Relaxed surfaces of YNiGe (I41md)

Miller indices refer to the conventional cell with roughly a = 4.0 Å, c = 13.8 Å. A slab's termination, or an adsorbate's site, needn't be the most stable one. Unless it was free, the lattice is the bulk crystal's, which may come from another functional.

A (112) slab (6 Ge, 6 Ni and 6 Y atoms), relaxed in RPBE with the first 6 atoms held:
18
Lattice="5.7678 0 0 0 7.6263 0 0 0 21.5338" pbc="T T F"
Ge 1.442 0.575 10.32
Ge 2.884 4.388 10.32
Y 4.326 1.648 10.758
Y 0 5.461 10.758
Ni 1.442 2.765 11.214
Ni 2.884 6.578 11.214
Ge 4.202 1.698 7.678
Ge 0.124 5.511 7.678
Y 1.405 2.745 8.23
Y 2.921 6.558 8.23
Ni 5.721 0.084 8.485
Ni 4.372 3.897 8.485
Ge 0.12 3.335 13.149
Ge 4.206 7.148 13.149
Y 1.403 0.574 13.243
Y 2.923 4.387 13.243
Ni 4.194 1.805 13.572
Ni 0.132 5.618 13.572

A (112) slab (6 Ge, 6 Ni and 6 Y atoms), relaxed in RPBE with the first 10 atoms held:
18
Lattice="5.7678 0 0 0 7.6263 0 0 0 21.5338" pbc="T T F"
Ni 4.194 1.805 6.712
Ni 0.132 5.618 6.712
Y 1.403 0.574 7.041
Y 2.923 4.387 7.041
Ge 0.12 3.335 7.135
Ge 4.206 7.148 7.135
Ni 1.442 2.765 9.07
Ni 2.884 6.578 9.07
Y 4.326 1.648 9.526
Y 0 5.461 9.526
Ge 1.446 0.572 10.065
Ge 2.88 4.385 10.065
Ni 5.706 0.08 11.852
Ni 4.387 3.893 11.852
Y 1.396 2.747 12.108
Y 2.93 6.56 12.108
Ge 4.188 1.697 12.635
Ge 0.138 5.51 12.635

A (112) slab with C added as an adsorbate (1 C, 6 Ge, 6 Ni and 6 Y atoms), relaxed in RPBE with the first 10 atoms held:
19
Lattice="5.7678 0 0 0 7.6263 0 0 0 21.5338" pbc="T T F"
Ge 4.202 1.698 6.428
Ge 0.124 5.511 6.428
Y 1.405 2.745 6.98
Y 2.921 6.558 6.98
Ni 5.721 0.084 7.235
Ni 4.372 3.897 7.235
Ge 1.442 0.575 9.07
Ge 2.884 4.388 9.07
Y 4.326 1.648 9.508
Y 0 5.461 9.508
Ni 2.876 6.565 9.992
Ni 1.606 2.709 10.192
Ge 4.154 7.262 11.896
Y 1.212 0.347 12.096
C 2.037 2.505 12.111
Y 2.871 4.675 12.141
Ni 3.837 1.945 12.202
Ge 0.138 3.183 12.246
Ni 5.676 5.502 12.329

A (112) slab with C added as an adsorbate (1 C, 6 Ge, 6 Ni and 6 Y atoms), relaxed in RPBE with the first 10 atoms held:
19
Lattice="5.7678 0 0 0 7.6263 0 0 0 21.5338" pbc="T T F"
Ni 4.194 1.805 6.712
Ni 0.132 5.618 6.712
Y 1.403 0.574 7.041
Y 2.923 4.387 7.041
Ge 0.12 3.335 7.135
Ge 4.206 7.148 7.135
Ni 1.442 2.765 9.07
Ni 2.884 6.578 9.07
Y 4.326 1.648 9.526
Y 0 5.461 9.526
Ge 2.879 4.39 10.03
Ge 1.444 0.574 10.096
Ni 4.337 3.705 11.833
Ni 5.564 0.169 11.877
C 5.032 2.005 11.917
Y 1.445 2.864 12.076
Y 2.72 6.404 12.096
Ge 5.679 5.503 12.587
Ge 3.787 1.284 13.205
